Relaxed structures: Cm ScAl3N4(010) [wurtzite (11-20)] on Pnnm FeSe2(001)

2 cells of ScAl3N4(010) on 4 of FeSe2(001), with [100] along [210]; the film is strained by +0.6% and −3.6% in the plane and +1.4% along its normal. The learned potential PET-MAD placed the film on the substrate, for up to three pairs of terminations. DFT then relaxed up to 6 Å on each side of the interface, with the rest of the substrate held and the rest of the film rigid, and the same atoms of each slab alone.

The interface (72 Al, 52 Fe, 96 N, 24 Sc and 104 Se atoms), relaxed in r2SCAN+rVV10:
348
Lattice="9.5407 5.745 0 -9.5407 5.745 0 0 0 56" pbc="T T F"
Se 0.958 2.055 7.211
Se -5.728 3.684 7.204
Se -0.958 3.684 7.204
Se 3.812 3.684 7.204
Se -3.813 7.8 7.211
Se 0.958 7.8 7.211
Se 5.728 7.8 7.211
Se -0.958 9.429 7.204
Fe -4.77 5.743 7.5
Fe 0 5.743 7.5
Fe 4.77 5.743 7.5
Fe 0 11.488 7.5
Fe -2.384 2.871 8.993
Fe 2.387 2.871 8.993
Fe -2.384 8.616 8.993
Fe 2.387 8.616 8.993
Se -8.148 4.964 9.058
Se -3.377 4.964 9.058
Se 1.393 4.964 9.058
Se 6.164 4.964 9.058
Se -6.162 6.523 9.061
Se -1.391 6.523 9.061
Se 3.379 6.523 9.061
Se 8.15 6.523 9.061
Se 1.018 2.126 10.79
Se -5.79 3.62 10.791
Se -1.019 3.62 10.791
Se 3.751 3.619 10.791
Fe -9.537 5.744 10.806
Fe -4.767 5.744 10.806
Fe 0.003 5.744 10.806
Fe 4.774 5.744 10.806
Se -3.752 7.871 10.79
Se 1.018 7.871 10.79
Se 5.789 7.871 10.79
Se -1.019 9.364 10.791
Fe -2.385 2.873 12.583
Fe 2.385 2.873 12.583
Se -8.174 4.995 12.583
Se -3.403 4.995 12.583
Se 1.367 4.995 12.583
Se 6.137 4.995 12.583
Se -6.137 6.495 12.583
Se -1.367 6.495 12.583
Se 3.403 6.495 12.583
Se 8.174 6.495 12.583
Fe -2.385 8.617 12.583
Fe 2.385 8.617 12.583
Fe 0 0 14.369
Se 1.018 2.122 14.369
Se -5.788 3.623 14.369
Se -1.018 3.623 14.369
Se 3.752 3.623 14.369
Fe -4.77 5.745 14.369
Fe 0 5.745 14.369
Fe 4.77 5.745 14.369
Se -3.752 7.867 14.369
Se 1.018 7.867 14.369
Se 5.788 7.867 14.369
Se -1.018 9.368 14.369
Fe -2.385 2.873 16.155
Fe 2.385 2.873 16.155
Se -8.174 4.995 16.155
Se -3.403 4.995 16.155
Se 1.367 4.995 16.155
Se 6.137 4.995 16.155
Se -6.137 6.495 16.155
Se -1.367 6.495 16.155
Se 3.403 6.495 16.155
Se 8.174 6.495 16.155
Fe -2.385 8.617 16.155
Fe 2.385 8.617 16.155
Fe 0 0 17.941
Se 1.018 2.122 17.941
Se -5.788 3.623 17.941
Se -1.018 3.623 17.941
Se 3.752 3.623 17.941
Fe -4.77 5.745 17.941
Fe 0 5.745 17.941
Fe 4.77 5.745 17.941
Se -3.752 7.867 17.941
Se 1.018 7.867 17.941
Se 5.788 7.867 17.941
Se -1.018 9.368 17.941
Fe -2.385 2.873 19.727
Fe 2.385 2.873 19.727
Se -8.174 4.995 19.727
Se -3.403 4.995 19.727
Se 1.367 4.995 19.727
Se 6.137 4.995 19.727
Se -6.137 6.495 19.727
Se -1.367 6.495 19.727
Se 3.403 6.495 19.727
Se 8.174 6.495 19.727
Fe -2.385 8.617 19.727
Fe 2.385 8.617 19.727
Fe 0 0 21.513
Se 1.018 2.122 21.513
Se -5.788 3.623 21.513
Se -1.018 3.623 21.513
Se 3.752 3.623 21.513
Fe -4.77 5.745 21.513
Fe 0 5.745 21.513
Fe 4.77 5.745 21.513
Se -3.752 7.867 21.513
Se 1.018 7.867 21.513
Se 5.788 7.867 21.513
Se -1.018 9.368 21.513
Fe -2.385 2.873 23.298
Fe 2.385 2.873 23.298
Se -8.174 4.995 23.298
Se -3.403 4.995 23.298
Se 1.367 4.995 23.298
Se 6.137 4.995 23.298
Se -6.137 6.495 23.298
Se -1.367 6.495 23.298
Se 3.403 6.495 23.298
Se 8.174 6.495 23.298
Fe -2.385 8.617 23.298
Fe 2.385 8.617 23.298
Se -3.748 7.859 25.049
Se 1.008 2.12 25.068
Se -5.805 3.621 25.121
Se -1.022 3.627 25.109
Se 3.742 3.635 25.064
Fe -4.77 5.737 25.06
Fe 0.023 5.739 25.094
Fe 9.518 5.743 25.061
Fe 4.754 5.761 25.1
Se 1.033 7.86 25.102
Se 5.784 7.875 25.117
Se -1.018 9.368 25.054
Se -8.254 4.975 26.835
Se -3.359 4.967 26.828
Se -6.167 6.486 26.77
Se 8.115 6.525 26.816
Fe -2.371 8.611 26.787
Fe 2.39 2.846 26.854
Fe -2.391 2.872 26.948
Se 1.372 4.981 26.884
Se 6.092 5.016 26.867
Se -1.288 6.481 26.884
Se 3.412 6.511 26.919
Fe 2.324 8.62 26.97
Fe -4.801 5.756 28.37
Se -3.706 7.662 28.421
Fe -0.105 0.068 28.505
Se 1.001 1.96 28.461
Se 3.909 3.604 28.528
Se -1.173 9.584 28.538
Se -5.928 3.901 28.659
Fe 0.121 5.675 28.677
Fe 4.699 5.8 28.674
Se -1 3.692 28.781
Se 1.018 7.753 28.782
Se 5.809 7.814 28.762
N 8.389 6.306 30.419
N 3.423 9.189 30.466
Sc 2.79 4.526 30.618
Sc -1.814 7.522 30.58
N 0.854 5.318 30.685
N 3.822 6.29 30.694
Al -4.245 3.348 30.812
Al 2.487 7.589 30.785
Al 7.484 4.761 30.939
Al 0.57 0.669 31.002
Al 0.062 3.677 31.03
N -3.603 5.039 30.953
N 1.309 2.338 31.139
Al -4.518 6.607 31.113
N -3.627 8.158 31.144
N -0.964 9.145 31.253
Sc -1.942 1.687 32.127
Sc -6.558 4.684 32.185
Al 0.477 6.224 32.341
Al 4.827 6.428 32.316
N -1.317 6.47 32.27
N -3.878 2.396 32.351
N 3.508 3.769 32.363
Al -2.356 4.973 32.403
N 6.27 5.136 32.376
N -8.483 5.32 32.428
N 1.499 7.871 32.395
Al 2.523 2.196 32.526
Al 5.318 3.443 32.487
N -1.076 3.575 32.466
N -5.747 6.559 32.498
Al 0.228 9.353 32.536
Sc -1.881 7.634 33.845
N -1.261 0.876 33.876
N -6.075 3.721 33.88
Al 0.547 0.53 34.031
Al -4.266 3.364 33.976
Al 0.036 3.634 34.032
Sc 2.844 4.731 33.999
Al 7.331 5.021 34.02
N -3.383 5.088 34.036
N 0.886 5.338 33.976
N 3.873 6.518 33.992
Al 2.532 7.856 33.997
N 1.429 2.249 34.097
Al -4.668 6.561 34.081
N -3.826 8.267 34.094
N -0.854 9.432 34.096
Sc -1.9 1.843 35.569
N -3.846 2.508 35.609
Al 5.291 3.433 35.65
N 3.482 3.742 35.627
Sc -6.646 4.716 35.57
Al -2.287 5.043 35.621
N 6.225 5.139 35.61
N -8.581 5.384 35.643
Al 0.478 6.274 35.596
Al 4.869 6.549 35.614
N -1.323 6.641 35.557
N 1.452 7.97 35.607
Al 2.503 2.158 35.672
N -0.942 3.679 35.651
N -5.697 6.55 35.658
Al 0.124 9.418 35.667
Al 0.491 0.539 37.241
N -1.315 0.858 37.24
N 1.417 2.241 37.239
Al -4.279 3.412 37.241
N -6.085 3.73 37.24
Al 0.1 3.699 37.24
Sc 2.887 4.756 37.24
Al 7.254 5.023 37.239
N -3.353 5.113 37.239
N 0.944 5.4 37.241
Al -4.67 6.572 37.24
N 3.872 6.578 37.24
Sc -1.884 7.629 37.24
Al 2.484 7.896 37.239
N -3.826 8.273 37.241
N -0.899 9.451 37.24
Sc -1.884 1.884 38.863
Al 2.484 2.151 38.863
N -3.826 2.528 38.864
Al 5.262 3.412 38.864
N -0.899 3.706 38.863
N 3.456 3.73 38.863
Sc -6.654 4.756 38.863
Al -2.287 5.023 38.863
N 6.188 5.113 38.862
N -8.597 5.4 38.864
Al 0.492 6.284 38.864
N -5.669 6.578 38.863
N -1.315 6.603 38.863
Al 4.871 6.572 38.863
N 1.417 7.986 38.862
Al 0.1 9.444 38.863
Al 0.491 0.539 40.488
N -1.315 0.858 40.486
N 1.417 2.241 40.486
Al -4.279 3.412 40.488
N -6.085 3.73 40.486
Al 0.1 3.699 40.486
Sc 2.887 4.756 40.486
Al 7.254 5.023 40.486
N -3.353 5.113 40.486
N 0.944 5.4 40.487
Al -4.67 6.572 40.486
N 3.872 6.578 40.486
Sc -1.884 7.629 40.486
Al 2.484 7.896 40.486
N -3.826 8.273 40.487
N -0.899 9.451 40.486
Sc -1.884 1.884 42.109
Al 2.484 2.151 42.109
N -3.826 2.528 42.11
Al 5.262 3.412 42.111
N -0.899 3.706 42.109
N 3.456 3.73 42.109
Sc -6.654 4.756 42.109
Al -2.287 5.023 42.109
N 6.188 5.113 42.109
N -8.597 5.4 42.11
Al 0.492 6.284 42.111
N -5.669 6.578 42.109
N -1.315 6.603 42.109
Al 4.871 6.572 42.109
N 1.417 7.986 42.109
Al 0.1 9.444 42.109
Al 0.491 0.539 43.734
N -1.315 0.858 43.733
N 1.417 2.241 43.732
Al -4.279 3.412 43.734
N -6.085 3.73 43.733
Al 0.1 3.699 43.732
Sc 2.887 4.756 43.733
Al 7.254 5.023 43.732
N -3.353 5.113 43.732
N 0.944 5.4 43.734
Al -4.67 6.572 43.732
N 3.872 6.578 43.733
Sc -1.884 7.629 43.733
Al 2.484 7.896 43.732
N -3.826 8.273 43.734
N -0.899 9.451 43.733
Al 2.504 2.151 45.316
N -3.83 2.517 45.345
Al 5.26 3.406 45.344
N -0.902 3.683 45.323
Al -2.266 5.024 45.316
N 6.202 5.114 45.339
N -8.601 5.389 45.345
Al 0.49 6.279 45.344
N -5.672 6.556 45.323
Al 4.872 6.553 45.302
N 1.431 7.986 45.339
Al 0.102 9.425 45.302
Sc -1.88 1.861 45.395
N 3.454 3.754 45.407
Sc -6.651 4.733 45.395
N -1.316 6.627 45.407
N 1.454 2.223 46.948
N -3.316 5.096 46.948
N 3.82 6.536 46.898
N -0.95 9.408 46.898
Al 0.538 0.514 46.999
Al -4.232 3.387 46.999
Al 0.089 3.613 46.967
Al 7.286 5.032 46.956
N 0.896 5.353 46.972
Al -4.682 6.485 46.967
Al 2.515 7.905 46.956
N -3.875 8.225 46.972
N -1.278 0.867 47.081
N -6.048 3.74 47.081
Sc 2.835 4.708 47.106
Sc -1.935 7.581 47.106
Al 5.083 6.542 48.219
Al 0.312 9.414 48.219
Al 2.719 2.07 48.34
Al -2.052 4.942 48.34
Al 5.158 3.575 48.373
N 6.147 5.09 48.448
Al 0.388 6.447 48.373
N 1.377 7.963 48.448
N -3.747 2.414 48.518
N -0.958 3.531 48.47
N -8.517 5.287 48.518
N -5.728 6.404 48.47
Sc -1.844 1.804 48.802
N 3.421 3.669 48.755
Sc -6.615 4.676 48.802
N -1.349 6.541 48.755

The strained slab of Cm ScAl3N4(010) [wurtzite (11-20)] alone (72 Al, 96 N and 24 Sc atoms), relaxed in r2SCAN+rVV10:
192
Lattice="9.5407 5.745 0 -9.5407 5.745 0 0 0 32" pbc="T T F"
Sc 2.843 4.622 6.864
N 8.089 6.477 6.899
Sc -1.928 7.495 6.864
N 3.319 9.349 6.899
N 1.269 2.158 7.239
N -3.502 5.03 7.239
N 0.941 5.226 7.182
N 3.704 6.345 7.231
N -3.829 8.099 7.182
N -1.066 9.218 7.231
Al 0.289 0.641 7.292
Al -4.482 3.513 7.292
Al 7.383 4.885 7.341
Al 2.613 7.757 7.341
Al 0.217 3.615 7.475
Al -4.554 6.488 7.475
Sc -2.045 1.784 8.554
N 3.395 3.677 8.583
Sc -6.815 4.656 8.554
N -1.376 6.55 8.583
Al 2.415 2.107 8.723
N -3.975 2.426 8.709
Al 5.206 3.34 8.681
Al -2.356 4.98 8.724
N 6.123 5.044 8.737
N -8.745 5.299 8.709
Al 0.435 6.213 8.681
Al 4.761 6.434 8.723
N 1.353 7.916 8.737
Al -0.009 9.307 8.723
N -1.06 3.604 8.789
N -5.83 6.477 8.789
Sc 2.77 4.684 10.241
Sc -2.001 7.556 10.241
Al 0.397 0.495 10.33
N 1.331 2.205 10.349
Al -4.374 3.368 10.33
N -3.439 5.078 10.349
N 0.819 5.336 10.341
N 8.13 6.581 10.251
N -3.951 8.208 10.341
N 3.359 9.453 10.251
Al -0.017 3.631 10.393
Al 7.185 4.975 10.355
Al -4.788 6.503 10.393
N 3.762 6.498 10.358
Al 2.414 7.847 10.355
N -1.009 9.37 10.358
Sc -2.005 1.818 11.916
N -3.945 2.48 11.944
Al 5.168 3.375 11.941
N 3.361 3.713 11.916
Sc -6.775 4.69 11.916
N 6.102 5.079 11.946
N -8.715 5.352 11.944
Al 0.397 6.247 11.941
N -1.41 6.585 11.916
N 1.332 7.952 11.946
Al 2.388 2.125 11.96
N -1.032 3.646 11.977
Al -2.383 4.998 11.96
N -5.803 6.519 11.977
Al 4.764 6.513 11.952
Al -0.007 9.386 11.952
Al 0.388 0.499 13.565
N 1.314 2.201 13.563
Al -4.383 3.372 13.565
Al -0.003 3.659 13.563
Sc 2.783 4.716 13.563
Al 7.151 4.983 13.563
N -3.457 5.073 13.563
N 0.84 5.36 13.565
Al -4.774 6.532 13.563
N 3.768 6.538 13.563
N 8.122 6.563 13.563
Sc -1.988 7.589 13.563
Al 2.38 7.856 13.563
N -3.93 8.233 13.565
N -1.003 9.411 13.563
N 3.352 9.435 13.563
Sc -1.988 1.844 15.187
Al 2.38 2.111 15.186
N -3.93 2.488 15.188
Al 5.158 3.372 15.188
N -1.003 3.666 15.187
N 3.352 3.69 15.187
Sc -6.758 4.716 15.187
Al -2.39 4.983 15.186
N 6.084 5.073 15.186
N -8.7 5.36 15.188
Al 0.388 6.244 15.188
N -5.773 6.538 15.187
Al 4.767 6.532 15.187
N -1.418 6.563 15.187
N 1.313 7.946 15.186
Al -0.003 9.404 15.187
Al 0.388 0.499 16.811
N 1.314 2.201 16.809
Al -4.383 3.372 16.811
Al -0.003 3.659 16.81
Sc 2.783 4.716 16.81
Al 7.151 4.983 16.809
N -3.457 5.073 16.809
N 0.84 5.36 16.811
Al -4.774 6.532 16.81
N 3.768 6.538 16.81
N 8.122 6.563 16.81
Sc -1.988 7.589 16.81
Al 2.38 7.856 16.809
N -3.93 8.233 16.811
N -1.003 9.411 16.81
N 3.352 9.435 16.81
Sc -1.988 1.844 18.433
Al 2.38 2.111 18.433
N -3.93 2.488 18.434
Al 5.158 3.372 18.434
N -1.003 3.666 18.433
N 3.352 3.69 18.433
Sc -6.758 4.716 18.433
Al -2.39 4.983 18.433
N 6.084 5.073 18.433
N -8.7 5.36 18.434
Al 0.388 6.244 18.434
N -5.773 6.538 18.433
Al 4.767 6.532 18.433
N -1.418 6.563 18.433
N 1.313 7.946 18.433
Al -0.003 9.404 18.433
Al 0.388 0.499 20.058
N 1.314 2.201 20.056
Al -4.383 3.372 20.058
Al -0.003 3.659 20.056
Sc 2.783 4.716 20.056
Al 7.151 4.983 20.056
N -3.457 5.073 20.056
N 0.84 5.36 20.057
Al -4.774 6.532 20.056
N 3.768 6.538 20.056
N 8.122 6.563 20.056
Sc -1.988 7.589 20.056
Al 2.38 7.856 20.056
N -3.93 8.233 20.057
N -1.003 9.411 20.056
N 3.352 9.435 20.056
Al 2.401 2.111 21.64
N -1.005 3.643 21.647
Al -2.37 4.984 21.64
N -5.776 6.516 21.647
Al 4.768 6.513 21.626
Al -0.002 9.385 21.626
Sc -1.984 1.821 21.718
N -3.934 2.476 21.669
Al 5.157 3.366 21.668
N 3.35 3.714 21.73
Sc -6.755 4.693 21.718
N 6.098 5.074 21.663
N -8.704 5.349 21.669
Al 0.386 6.239 21.668
N -1.42 6.587 21.73
N 1.328 7.946 21.663
N 3.716 6.496 23.221
N -1.054 9.368 23.221
Al 0.434 0.474 23.323
N 1.35 2.183 23.272
Al -4.336 3.347 23.323
Al -0.015 3.572 23.29
Al 7.182 4.992 23.28
N -3.42 5.056 23.272
N 0.792 5.313 23.296
Al -4.785 6.445 23.29
Al 2.412 7.865 23.28
N -3.979 8.185 23.296
Sc 2.731 4.668 23.43
N 8.159 6.572 23.404
Sc -2.039 7.541 23.43
N 3.389 9.444 23.404
Al 4.979 6.502 24.542
Al 0.209 9.374 24.542
Al 2.615 2.029 24.663
Al 5.055 3.535 24.696
Al -2.156 4.902 24.663
Al 0.284 6.407 24.696
N -3.85 2.374 24.842
N -1.062 3.491 24.794
N 6.044 5.05 24.772
N -8.621 5.247 24.842
N -5.832 6.364 24.794
N 1.273 7.923 24.772
Sc -1.948 1.764 25.126
N 3.317 3.629 25.079
Sc -6.718 4.636 25.126
N -1.453 6.501 25.079
